Relaxed structures from a DFT study of interstitial H in amorphous In-Ga-Zn oxide (In:Ga:Zn = 1:4:1)

They can include metastable forms and reference structures, such as a clean host or a free molecule. Learned potentials proposed many of the starting structures, and made any amorphous part.

A periodic cell (Ga48HIn12O102Zn12, charge -1), relaxed in HSE06:
175
Lattice="13.0809 0 0 0 13.0809 0 0 0 13.0809" pbc="T T T"
O 4.35 8.439 0.158
Ga 1.216 11.043 0.238
O 9.789 1.774 0.43
H 4.895 1.498 0.607
O 2.152 12.625 0.566
O 13.02 1.928 0.745
O 9.29 8.497 0.685
O 1.422 7.141 0.818
O 3.254 3.792 1.092
Ga 4.833 4.738 1.151
O 4.671 11.21 1.248
O 7.927 12.793 1.207
In 6.628 1.711 1.424
O 9.3 5.1 1.378
Zn 6.58 11.393 1.374
O 6.343 3.855 1.514
O 12.459 5.729 1.549
O 11.848 8.441 1.494
Ga 11.265 12.159 1.464
O 12.962 11.554 1.57
O 1.86 9.956 1.688
Ga 4.915 7.971 1.799
O 6.735 8.195 1.856
Ga 9.907 1.944 2.219
O 4.483 6.216 2.233
Ga 10.223 9.063 2.183
Ga 1.845 0.009 2.302
Ga 10.927 5.017 2.263
Ga 0.306 7.299 2.276
Ga 3.454 10.524 2.401
O 10.288 10.846 2.363
Ga 12.872 2.351 2.474
O 10.586 0.326 2.649
O 3.163 1.302 2.551
O 11.214 3.2 2.606
Zn 7.797 4.445 2.592
Ga 2.792 3.057 2.699
O 8.282 2.463 2.841
Zn 8.895 12.141 2.805
Zn 0.274 10.189 2.951
O 0.399 0.718 3.224
O 6.024 0.822 3.216
O 1.063 3.464 3.164
O 4.249 9.04 3.2
O 7.194 10.75 3.276
Ga 7.383 8.909 3.389
O 3.007 12.015 3.423
O 1.716 6.356 3.609
O 9.172 8.523 3.579
Ga 4.351 0.286 3.759
Ga 3.471 5.8 3.751
O 0.117 8.38 3.756
O 3.717 3.971 4.012
O 10.75 5.726 3.96
O 7.775 5.635 4.07
Zn 7.401 1.667 4.465
Zn 9.225 6.851 4.478
O 0.063 11.222 4.637
O 8.434 12.714 4.638
Zn 0.739 4.58 4.673
Ga 0.013 13.056 4.873
O 6.37 3.272 5.048
O 6.585 8.541 5.028
Ga 7.039 11.505 4.979
Ga 1.087 7.541 5.127
O 4.379 6.549 5.157
O 5.38 12.183 5.237
O 3.918 1.289 5.25
O 12.216 3.536 5.343
In 4.467 8.665 5.262
O 11.504 0.629 5.541
Ga 10.896 4.744 5.515
Ga 4.638 2.948 5.596
Ga 7.412 4.682 5.556
Ga 9.744 0.322 5.756
O 2.474 8.613 5.761
O 8.742 1.811 6.021
O 0.951 5.91 6.017
O 1.051 0.823 6.157
Ga 0.219 10.307 6.207
O 9.181 4.419 6.256
O 8.968 7.447 6.373
O 7.772 10.536 6.427
Ga 4.832 0.22 6.628
Ga 7.589 8.674 6.597
O 0.166 8.523 6.694
O 3.755 4.119 6.784
Ga 4.591 5.757 6.793
O 11.475 5.926 6.82
In 12.573 2.158 6.894
O 6.426 5.434 6.928
O 4.706 9.732 7.063
O 1.532 11.212 7.106
O 5.281 1.898 7.245
O 11.825 10.618 7.299
Ga 9.22 2.919 7.421
O 9.723 12.563 7.42
Ga 3.272 10.748 7.628
Ga 0.132 5.573 7.681
Ga 10.133 6.803 7.667
Zn 2.047 8.207 7.674
O 3.585 12.533 7.685
O 0.606 3.774 7.816
Ga 1.625 13.024 7.768
Ga 8.165 11.675 7.879
O 6.798 12.875 7.897
O 4.034 6.905 8.078
Ga 11.389 12.117 8.126
O 12.597 0.436 8.233
O 10.858 2.583 8.165
O 6.903 8.057 8.199
In 2.567 3.387 8.318
Zn 12.162 9.017 8.346
Ga 6.613 1.558 8.431
O 7.847 2.923 8.596
In 7.34 6.061 8.669
O 1.528 6.61 8.66
O 10.443 8.258 8.745
O 2.104 1.484 8.777
O 9.347 5.682 8.918
In 4.992 8.7 8.976
O 2.809 9.566 9
O 8.539 10.513 9.218
O 12.302 6.055 9.312
In 11.345 1.281 9.827
Ga 3.173 6.318 9.764
O 0.299 9.005 9.838
O 1.622 12.2 9.767
O 11.094 12.199 9.936
O 3.177 4.461 9.957
Ga 9.447 9.081 10.019
O 6.022 1.799 10.157
O 6.471 5.125 10.203
Ga 0.466 7.18 10.24
O 5.33 10.174 10.357
Ga 1.477 10.413 10.377
Ga 1.682 0.846 10.474
In 10.797 5.381 10.489
O 4.661 7.267 10.53
Zn 7.188 3.328 10.558
O 9.657 1.42 10.947
O 0.023 1.619 10.904
In 7.239 10.595 10.895
O 8.041 8.635 11.106
O 2.044 6.866 11.195
O 10.722 9.61 11.27
O 7.795 12.495 11.296
Ga 6.294 0.529 11.443
Ga 5.725 6.172 11.504
Ga 11.425 11.315 11.483
O 2.755 1.728 11.681
O 11.359 3.709 11.671
O 8.579 4.155 11.698
O 12.498 6.819 11.819
O 0.11 10.998 11.824
O 9.871 6.547 11.87
O 4.91 12.53 11.882
In 3.014 3.759 11.98
O 2.452 10.08 11.983
Ga 9.758 2.836 12.07
Ga 12.93 2.818 12.291
O 0.994 4.281 12.3
In 4.56 10.433 12.33
O 4.635 5.04 12.427
O 7.316 1.635 12.54
Ga 8.876 0.267 12.611
Zn 2.572 8.088 12.632
In 11.053 8.083 12.65
Ga 8.618 5.626 12.817
O 7.051 6.633 12.752
O 10.526 12.236 12.826
O 6.761 10.115 12.925
Zn 3.709 0.528 12.977
Ga 0.46 5.867 13.013
Ga 7.589 8.462 13.074

A periodic cell (Ga48HIn12O102Zn12, charge -1), relaxed in r2SCAN:
175
Lattice="13.0809 0 0 0 13.0809 0 0 0 13.0809" pbc="T T T"
O 5.505 1.341 0.023
O 4.448 8.391 0.056
Ga 1.332 10.946 0.208
O 2.094 12.626 0.382
O 8.995 1.889 0.556
O 9.344 8.474 0.585
O 1.469 7.168 0.734
O 3.389 3.684 0.992
O 0.224 1.825 1.137
Ga 4.938 4.685 1.06
O 4.629 11.271 1.164
O 7.939 12.761 1.246
O 9.282 5.161 1.259
O 11.901 8.426 1.363
Zn 6.524 11.446 1.402
In 6.804 1.703 1.548
O 6.444 3.819 1.476
O 12.537 5.754 1.497
Ga 11.309 12.093 1.477
O 0.007 11.779 1.635
Ga 4.975 7.954 1.725
Ga 1.202 0.345 1.782
O 6.784 8.277 1.802
O 1.91 10.034 1.763
Ga 10.967 4.946 1.983
O 4.555 6.183 2.128
Ga 10.277 8.999 2.096
Ga 0.324 7.376 2.181
Ga 9.766 1.916 2.267
O 2.886 1.175 2.441
O 10.381 10.783 2.376
O 10.591 0.343 2.497
Ga 2.706 3.002 2.517
Zn 7.88 4.462 2.526
Ga 3.546 10.593 2.475
O 11.084 3.165 2.609
Zn 8.956 12.066 2.807
Ga 12.741 2.439 2.933
O 8.233 2.413 3.11
O 1.067 3.6 3.074
O 4.284 8.977 3.124
Zn 0.427 10.32 3.062
O 5.813 0.827 3.154
O 7.187 10.793 3.341
O 0.308 0.786 3.423
Ga 7.424 8.944 3.363
O 1.764 6.44 3.536
O 9.209 8.491 3.503
Ga 3.501 5.843 3.621
Ga 4.119 0.341 3.667
O 0.146 8.452 3.689
O 3.668 3.969 3.824
O 10.763 5.657 3.752
O 3.422 11.762 3.85
O 7.777 5.576 4.039
Zn 9.261 6.775 4.351
Zn 7.102 1.403 4.612
Zn 0.839 4.706 4.584
O 8.663 12.636 4.62
O 13.026 11.222 4.735
O 6.273 3.195 5.032
O 6.647 8.544 5.002
Ga 13.035 13.047 4.998
O 12.344 3.439 5.077
O 4.41 6.524 5.066
Ga 1.117 7.62 5.064
Ga 7.219 11.523 5.078
Ga 10.927 4.599 5.242
In 4.505 8.666 5.202
O 3.893 1.354 5.264
Ga 4.483 3.085 5.301
Ga 7.459 4.514 5.468
O 11.433 0.786 5.556
O 5.986 12.712 5.597
O 2.505 8.644 5.764
Ga 9.685 0.437 5.888
O 0.991 5.979 5.948
O 9.253 4.127 6.028
O 1.035 0.822 6.237
O 8.284 1.574 6.28
O 9.052 7.355 6.253
Ga 0.129 10.297 6.313
Ga 7.739 8.637 6.514
O 7.932 10.499 6.49
Ga 4.759 0.406 6.713
O 3.744 4.104 6.68
Ga 4.663 5.72 6.699
O 11.466 5.69 6.662
O 0.139 8.489 6.684
O 6.494 5.359 6.828
In 12.569 2.205 6.873
O 4.747 9.816 6.958
O 1.471 11.21 7.159
O 11.818 10.568 7.502
Ga 3.26 10.764 7.506
O 9.826 12.559 7.466
O 5.434 1.826 7.63
Ga 0.144 5.629 7.577
Ga 10.238 6.705 7.562
O 3.52 12.563 7.639
O 0.614 3.824 7.745
Zn 2.016 8.242 7.666
Ga 7.23 1.432 7.825
Ga 9.418 3.607 7.844
Ga 1.565 13.026 7.874
O 4.2 6.873 8.013
Ga 8.325 11.607 7.971
O 10.894 2.586 8.149
O 6.999 8.141 8.132
O 12.613 0.481 8.309
In 2.574 3.37 8.261
Ga 11.435 12.127 8.267
Zn 12.08 8.862 8.43
O 9.303 5.404 8.55
In 7.339 6.152 8.541
O 7.109 12.812 8.487
O 1.643 6.572 8.607
O 10.257 8.209 8.618
O 7.978 2.897 8.701
O 2.065 1.506 8.877
In 5.046 8.752 8.881
O 2.873 9.587 8.938
O 12.244 6.396 9.03
O 8.761 10.588 9.401
H 5.492 1.891 9.477
Ga 3.264 6.295 9.679
O 0.38 8.98 9.79
O 1.568 12.203 9.818
In 11.408 1.409 9.918
O 3.284 4.431 9.873
Ga 9.414 8.964 10.043
O 11.125 12.289 10.061
O 6.553 5.281 10.155
Ga 0.539 7.15 10.167
O 5.461 10.165 10.289
Ga 1.526 10.387 10.343
O 5.847 2.031 10.387
Zn 7.196 3.464 10.402
In 11.139 5.043 10.459
O 4.647 7.345 10.483
Ga 1.682 0.835 10.595
In 7.302 10.793 10.883
O 2.093 6.747 11.146
O 7.973 8.685 11.107
O 0.02 1.589 11.172
O 10.805 9.495 11.181
O 9.877 1.42 11.304
Ga 5.948 0.541 11.493
Ga 5.743 6.285 11.47
Ga 11.457 11.213 11.474
O 7.622 12.787 11.515
O 9.886 6.452 11.601
O 4.613 12.397 11.571
O 2.806 1.695 11.745
O 12.558 6.641 11.703
O 8.389 3.996 11.84
In 3.108 3.723 11.894
O 2.484 9.987 11.948
O 0.112 10.872 11.898
In 4.604 10.385 12.239
Ga 9.816 2.95 12.302
O 1.071 4.165 12.382
O 4.688 5.076 12.357
In 11.078 7.913 12.538
Zn 2.68 7.986 12.521
Ga 12.988 2.724 12.645
Ga 8.615 5.644 12.645
Ga 9.005 0.184 12.664
O 7.061 6.679 12.733
O 11.39 3.616 12.946
O 6.814 10.226 12.906
O 10.538 12.134 12.854
Zn 3.751 0.409 13.028
Ga 0.547 5.806 12.982
Ga 7.608 8.522 13.027

A periodic cell (Ga48HIn12O102Zn12, charge -1), relaxed in HSE06:
175
Lattice="13.0809 0 0 0 13.0809 0 0 0 13.0809" pbc="T T T"
O 5.531 1.316 0.006
O 4.428 8.387 0.069
Ga 1.347 10.963 0.202
O 2.123 12.628 0.393
O 8.995 1.874 0.539
O 9.339 8.478 0.589
O 1.451 7.153 0.753
O 3.373 3.674 1.001
O 0.25 1.813 1.1
Ga 4.918 4.675 1.073
O 4.645 11.239 1.154
O 7.944 12.754 1.239
O 9.276 5.149 1.277
O 11.881 8.407 1.37
Zn 6.538 11.427 1.389
In 6.797 1.696 1.54
O 6.419 3.806 1.487
O 12.515 5.746 1.519
Ga 11.321 12.095 1.469
O 0.017 11.788 1.62
Ga 4.966 7.945 1.729
Ga 1.223 0.342 1.782
O 6.773 8.261 1.804
O 1.916 10.05 1.757
Ga 10.947 4.954 2.03
O 4.537 6.175 2.136
Ga 10.268 9.003 2.096
Ga 9.764 1.916 2.247
Ga 0.304 7.37 2.188
O 10.397 10.784 2.362
O 10.593 0.348 2.47
O 2.872 1.186 2.472
Ga 2.691 3.007 2.534
Zn 7.859 4.45 2.535
Ga 3.557 10.59 2.465
O 11.086 3.159 2.608
Ga 12.744 2.424 2.844
Zn 8.969 12.063 2.798
O 5.807 0.843 3.144
O 8.23 2.403 3.085
O 1.046 3.587 3.085
O 4.282 8.974 3.125
Zn 0.438 10.328 3.061
O 7.197 10.786 3.338
O 0.288 0.787 3.396
Ga 7.411 8.941 3.358
O 9.194 8.49 3.491
Ga 3.487 5.84 3.632
O 1.75 6.42 3.555
Ga 4.122 0.347 3.668
O 0.157 8.454 3.685
O 3.651 3.968 3.841
O 10.747 5.654 3.787
O 3.436 11.767 3.826
O 7.778 5.562 4.054
Zn 9.242 6.785 4.36
Zn 7.094 1.416 4.603
Zn 0.795 4.696 4.601
O 8.686 12.611 4.616
O 13.039 11.245 4.73
O 6.267 3.204 5.042
O 6.63 8.551 4.997
Ga 13.026 13.072 4.984
O 12.319 3.472 5.144
O 4.398 6.521 5.073
Ga 1.112 7.616 5.066
Ga 7.233 11.524 5.069
In 4.494 8.659 5.197
O 3.909 1.352 5.269
Ga 4.479 3.085 5.31
Ga 10.911 4.62 5.292
Ga 7.452 4.516 5.488
O 11.433 0.791 5.563
O 5.991 12.702 5.58
O 2.506 8.627 5.756
Ga 9.689 0.427 5.879
O 0.951 5.99 5.958
O 9.24 4.137 6.063
O 1.02 0.834 6.232
O 8.287 1.558 6.256
O 9.035 7.389 6.256
Ga 0.147 10.322 6.303
Ga 7.705 8.646 6.516
O 7.917 10.5 6.493
Ga 4.786 0.405 6.708
O 3.744 4.096 6.696
Ga 4.649 5.718 6.703
O 11.439 5.725 6.7
O 0.149 8.519 6.676
O 6.477 5.361 6.835
In 12.563 2.215 6.885
O 4.734 9.792 6.958
O 1.5 11.226 7.133
O 11.852 10.596 7.501
Ga 3.275 10.771 7.51
O 9.833 12.546 7.453
O 5.461 1.817 7.623
Ga 0.133 5.64 7.596
Ga 10.197 6.737 7.567
O 3.542 12.565 7.626
Zn 2.016 8.248 7.661
Ga 7.255 1.436 7.811
O 0.611 3.837 7.757
Ga 1.594 13.037 7.844
Ga 9.431 3.642 7.88
O 4.201 6.862 8.024
Ga 8.333 11.606 7.968
O 6.974 8.128 8.128
O 10.898 2.607 8.168
O 12.606 0.506 8.311
In 2.557 3.394 8.27
Ga 11.445 12.146 8.259
Zn 12.105 8.879 8.412
O 9.262 5.441 8.55
In 7.297 6.149 8.549
O 7.129 12.82 8.467
O 1.646 6.588 8.61
O 10.287 8.221 8.632
O 7.995 2.893 8.697
O 2.08 1.516 8.846
In 5.031 8.742 8.885
O 2.876 9.598 8.933
O 12.266 6.389 9.067
O 8.749 10.586 9.399
H 5.524 1.859 9.466
Ga 3.254 6.3 9.687
O 0.388 8.994 9.795
O 1.581 12.215 9.797
In 11.404 1.414 9.912
O 3.256 4.437 9.886
Ga 9.445 8.988 10.047
O 11.14 12.29 10.053
O 6.545 5.262 10.157
Ga 0.542 7.166 10.179
O 5.469 10.129 10.302
Ga 1.532 10.402 10.341
O 5.878 1.995 10.373
Zn 7.204 3.451 10.398
In 11.152 5.045 10.472
O 4.659 7.322 10.478
Ga 1.68 0.852 10.555
In 7.302 10.759 10.887
O 0.026 1.604 11.138
O 2.093 6.767 11.146
O 8.012 8.685 11.109
O 10.818 9.507 11.203
O 9.879 1.409 11.291
Ga 5.977 0.514 11.481
Ga 5.737 6.257 11.475
Ga 11.474 11.225 11.47
O 7.638 12.745 11.514
O 9.902 6.438 11.638
O 4.641 12.374 11.56
O 2.803 1.709 11.71
O 12.562 6.666 11.726
O 8.395 3.987 11.846
In 3.089 3.731 11.903
O 2.487 9.997 11.945
O 0.132 10.905 11.888
In 4.606 10.368 12.242
Ga 9.818 2.935 12.288
O 1.064 4.175 12.392
O 4.677 5.061 12.37
In 11.066 7.915 12.546
Zn 2.657 7.99 12.543
Ga 12.99 2.721 12.616
Ga 9.011 0.17 12.66
Ga 8.624 5.628 12.657
O 7.07 6.67 12.715
O 10.553 12.139 12.849
O 11.392 3.573 12.941
O 6.813 10.198 12.898
Zn 3.757 0.413 12.966
Ga 0.517 5.803 13.002
Ga 7.614 8.505 13.022

A periodic cell (Ga48HIn12O102Zn12, charge -1), relaxed in r2SCAN:
175
Lattice="13.0809 0 0 0 13.0809 0 0 0 13.0809" pbc="T T T"
O 4.409 8.394 0.077
Ga 1.272 10.931 0.2
O 9.042 1.959 0.425
O 2.114 12.569 0.377
O 9.305 8.41 0.598
O 1.488 7.115 0.794
O 0.295 1.753 1.115
O 3.405 3.718 1.06
Ga 4.958 4.695 1.078
O 4.626 11.277 1.175
O 7.912 12.828 1.189
O 6.561 3.86 1.297
O 9.307 5.201 1.333
O 11.879 8.442 1.378
Zn 6.527 11.449 1.381
In 6.809 1.672 1.546
Ga 11.311 12.13 1.462
O 12.544 5.739 1.574
O 13.077 11.752 1.629
Ga 4.945 7.954 1.745
O 1.867 9.946 1.7
Ga 1.328 0.295 1.828
O 6.753 8.3 1.797
Ga 9.835 1.99 2.111
Ga 10.983 4.961 2.09
Ga 10.257 9.025 2.085
O 4.596 6.169 2.178
Ga 0.318 7.372 2.203
O 3.018 1.183 2.343
O 10.31 10.826 2.295
Ga 3.476 10.579 2.418
O 10.555 0.379 2.473
Ga 2.803 2.984 2.621
Zn 7.87 4.482 2.572
O 11.151 3.167 2.658
Ga 12.807 2.386 2.829
Zn 8.912 12.126 2.774
O 8.297 2.495 2.985
Zn 0.444 10.284 3.043
O 4.25 9.009 3.123
O 5.917 0.861 3.235
O 1.119 3.517 3.167
Ga 7.409 8.964 3.345
O 7.221 10.817 3.252
O 0.381 0.757 3.413
O 9.198 8.54 3.503
O 1.781 6.38 3.591
O 3.127 11.866 3.63
Ga 4.197 0.271 3.657
Ga 3.523 5.778 3.671
O 0.148 8.416 3.717
O 10.729 5.684 3.822
O 3.763 3.929 3.919
O 7.715 5.69 4.009
Zn 9.246 6.836 4.366
Zn 7.345 1.627 4.555
O 8.493 12.739 4.596
Zn 0.838 4.645 4.654
O 0.018 11.19 4.71
O 6.346 3.276 5.02
O 6.594 8.622 4.976
Ga 7.084 11.539 4.991
Ga 0.086 13.01 4.997
O 4.39 6.557 5.095
Ga 1.118 7.553 5.082
O 3.847 1.309 5.181
O 12.278 3.501 5.214
In 4.455 8.696 5.202
O 5.478 12.236 5.336
Ga 10.911 4.699 5.363
O 11.521 0.645 5.55
Ga 4.6 2.96 5.514
Ga 7.399 4.698 5.488
Ga 9.758 0.347 5.781
O 2.46 8.648 5.765
O 0.987 5.936 6.013
O 8.63 1.735 6.127
O 9.183 4.346 6.098
O 1.078 0.83 6.269
O 8.969 7.433 6.258
Ga 0.172 10.266 6.284
O 7.859 10.573 6.425
Ga 7.647 8.711 6.515
Ga 4.708 0.254 6.574
O 3.711 4.108 6.723
Ga 4.561 5.751 6.73
O 11.467 5.876 6.696
O 0.134 8.477 6.723
In 12.554 2.175 6.875
O 6.402 5.44 6.864
O 4.688 9.765 7.014
O 5.267 1.869 7.25
O 1.467 11.215 7.165
Ga 9.185 2.967 7.4
O 11.806 10.597 7.406
O 9.755 12.579 7.436
Ga 0.092 5.591 7.643
Ga 10.147 6.787 7.567
Ga 3.235 10.752 7.571
Zn 2.015 8.182 7.674
O 3.529 12.549 7.702
O 0.573 3.783 7.805
Ga 8.202 11.697 7.902
Ga 1.575 13.019 7.905
O 4.041 6.902 8.032
O 10.827 2.577 8.126
O 6.935 8.173 8.133
Ga 11.386 12.125 8.197
O 6.826 12.821 8.167
O 12.585 0.465 8.297
In 2.546 3.354 8.295
Zn 12.105 8.944 8.407
Ga 6.597 1.523 8.464
O 7.812 2.94 8.593
In 7.335 6.181 8.552
O 10.312 8.289 8.633
O 9.285 5.61 8.688
O 1.524 6.562 8.654
O 2.049 1.49 8.917
In 4.99 8.731 8.915
O 2.795 9.566 8.975
O 12.189 6.129 9.216
O 8.622 10.644 9.321
Ga 3.179 6.286 9.718
O 0.293 8.933 9.847
O 1.54 12.185 9.837
In 11.376 1.359 9.871
O 3.247 4.425 9.913
Ga 9.374 9.055 9.991
O 11.062 12.262 10.001
O 6.059 1.891 10.228
O 6.563 5.306 10.184
Ga 0.435 7.085 10.234
In 10.711 5 10.258
O 5.378 10.165 10.313
Ga 1.475 10.347 10.347
Zn 7.119 3.5 10.379
O 4.61 7.317 10.49
Ga 1.661 0.819 10.623
In 7.228 10.791 10.876
O 13.056 1.583 11.148
O 7.954 8.722 11.084
O 9.775 1.465 11.164
O 2.043 6.738 11.178
O 10.701 9.569 11.21
Ga 5.953 0.579 11.496
Ga 5.719 6.294 11.489
Ga 11.426 11.256 11.458
O 7.618 12.772 11.472
O 9.831 6.472 11.625
O 4.627 12.428 11.625
O 2.753 1.706 11.792
O 12.542 6.714 11.826
O 0.069 10.876 11.878
In 3.076 3.738 11.952
O 2.435 9.968 11.95
Ga 9.907 3.05 12.096
O 8.117 4.03 12.135
In 4.539 10.405 12.261
O 1.045 4.16 12.413
O 4.696 5.059 12.37
In 11.057 7.966 12.52
Ga 9.005 0.25 12.585
Zn 2.627 7.984 12.557
Ga 13.003 2.684 12.651
Ga 8.638 5.813 12.798
O 7.023 6.731 12.757
O 10.562 12.243 12.822
H 7.542 3.755 12.909
O 6.788 10.248 12.901
O 11.405 3.501 13.045
Ga 0.507 5.792 13.032
Ga 7.575 8.566 13.022
Zn 3.746 0.453 13.065
O 5.503 1.445 13.075

A periodic cell (Ga48HIn12O102Zn12, charge -1), relaxed in HSE06:
175
Lattice="13.0809 0 0 0 13.0809 0 0 0 13.0809" pbc="T T T"
O 4.39 8.386 0.085
Ga 1.287 10.955 0.193
O 9.044 1.949 0.403
O 2.133 12.584 0.388
O 9.299 8.425 0.6
O 1.462 7.109 0.812
O 0.311 1.764 1.089
O 3.396 3.7 1.068
Ga 4.943 4.68 1.087
O 4.638 11.247 1.156
O 7.91 12.828 1.185
O 6.541 3.844 1.306
O 9.293 5.201 1.358
O 11.854 8.449 1.38
Zn 6.537 11.433 1.364
In 6.8 1.659 1.544
Ga 11.319 12.135 1.454
O 12.505 5.753 1.58
O 0.003 11.765 1.611
Ga 4.939 7.94 1.744
O 1.877 9.972 1.693
Ga 1.332 0.314 1.819
O 6.744 8.287 1.794
Ga 9.832 1.996 2.084
Ga 10.957 4.977 2.135
Ga 10.238 9.041 2.085
O 4.59 6.156 2.185
Ga 0.265 7.395 2.182
O 10.321 10.835 2.293
O 10.556 0.39 2.442
O 2.992 1.191 2.39
Ga 3.495 10.575 2.411
Ga 2.789 2.991 2.639
O 11.15 3.17 2.638
Zn 7.845 4.471 2.585
Ga 12.805 2.393 2.785
Zn 8.92 12.133 2.763
O 8.293 2.482 2.962
Zn 0.461 10.296 3.038
O 4.253 8.999 3.122
O 5.91 0.873 3.232
O 1.103 3.514 3.174
O 7.224 10.81 3.248
Ga 7.394 8.962 3.337
O 0.352 0.763 3.387
O 9.181 8.537 3.492
O 1.796 6.349 3.626
O 3.183 11.85 3.636
Ga 4.196 0.283 3.661
Ga 3.534 5.768 3.691
O 0.168 8.414 3.705
O 3.758 3.921 3.936
O 10.717 5.684 3.861
O 7.719 5.669 4.035
Zn 9.23 6.846 4.379
Zn 7.343 1.635 4.546
O 8.514 12.717 4.59
Zn 0.814 4.651 4.661
O 0.033 11.208 4.697
O 6.346 3.28 5.039
O 6.584 8.631 4.973
Ga 7.103 11.531 4.985
Ga 0.078 13.028 4.978
O 4.405 6.549 5.11
Ga 1.128 7.541 5.07
O 3.862 1.304 5.195
In 4.451 8.684 5.196
O 12.253 3.519 5.251
Ga 10.898 4.715 5.411
O 5.522 12.251 5.352
Ga 4.605 2.954 5.532
Ga 7.397 4.695 5.518
O 11.522 0.643 5.552
Ga 9.764 0.333 5.771
O 2.468 8.627 5.755
O 0.943 5.948 6.024
O 8.645 1.725 6.104
O 9.175 4.341 6.136
O 1.066 0.836 6.256
O 8.96 7.458 6.267
Ga 0.188 10.285 6.266
O 7.859 10.569 6.429
Ga 7.623 8.716 6.517
Ga 4.727 0.251 6.576
O 3.722 4.099 6.747
Ga 4.561 5.747 6.746
O 11.443 5.895 6.737
O 0.146 8.504 6.709
In 12.554 2.177 6.877
O 6.399 5.435 6.89
O 4.674 9.745 7.008
O 1.49 11.227 7.137
O 5.293 1.857 7.251
Ga 9.186 2.93 7.397
O 11.832 10.623 7.389
O 9.76 12.567 7.424
Ga 10.126 6.824 7.581
Ga 3.243 10.753 7.566
Ga 0.078 5.596 7.663
Zn 2.011 8.18 7.664
O 3.543 12.545 7.693
O 0.567 3.789 7.805
Ga 8.21 11.693 7.902
Ga 1.598 13.025 7.876
O 4.022 6.894 8.038
O 10.827 2.557 8.125
O 6.902 8.165 8.123
Ga 11.397 12.14 8.183
O 6.845 12.813 8.191
O 12.588 0.479 8.293
In 2.526 3.378 8.303
Zn 12.129 8.97 8.384
Ga 6.601 1.507 8.477
O 7.827 2.91 8.596
In 7.311 6.194 8.572
O 10.34 8.316 8.641
O 9.261 5.681 8.723
O 1.508 6.574 8.661
O 2.062 1.5 8.883
In 4.969 8.723 8.913
O 2.795 9.575 8.966
O 12.194 6.105 9.256
O 8.619 10.645 9.325
Ga 3.162 6.293 9.727
O 0.299 8.949 9.844
O 1.552 12.197 9.816
In 11.379 1.353 9.862
O 3.213 4.432 9.925
Ga 9.404 9.083 9.996
O 11.085 12.258 9.988
O 6.08 1.874 10.239
O 6.559 5.29 10.187
Ga 0.427 7.103 10.244
In 10.681 5.009 10.257
O 5.388 10.124 10.324
Ga 1.483 10.361 10.343
Zn 7.132 3.489 10.371
O 4.621 7.292 10.477
Ga 1.658 0.835 10.58
In 7.226 10.769 10.872
O 13.065 1.602 11.114
O 7.991 8.725 11.083
O 9.788 1.446 11.153
O 2.037 6.765 11.177
O 10.719 9.578 11.227
Ga 5.98 0.556 11.495
Ga 5.71 6.268 11.491
Ga 11.444 11.264 11.453
O 7.632 12.739 11.478
O 4.657 12.402 11.605
O 9.846 6.451 11.672
O 2.752 1.717 11.753
O 12.55 6.758 11.849
O 2.44 9.982 11.947
O 0.09 10.909 11.867
In 3.059 3.741 11.96
Ga 9.91 3.037 12.069
O 8.116 4.021 12.147
In 4.543 10.385 12.257
O 1.04 4.174 12.424
O 4.681 5.047 12.381
In 11.038 7.97 12.527
Ga 9.014 0.241 12.579
Ga 13.005 2.687 12.624
Zn 2.601 7.993 12.579
O 7.028 6.726 12.738
Ga 8.632 5.792 12.815
O 10.571 12.239 12.816
H 7.547 3.735 12.91
O 6.787 10.226 12.887
Zn 3.748 0.443 12.996
O 11.405 3.472 13.014
Ga 0.479 5.795 13.044
Ga 7.579 8.555 13.01
O 5.517 1.409 13.071
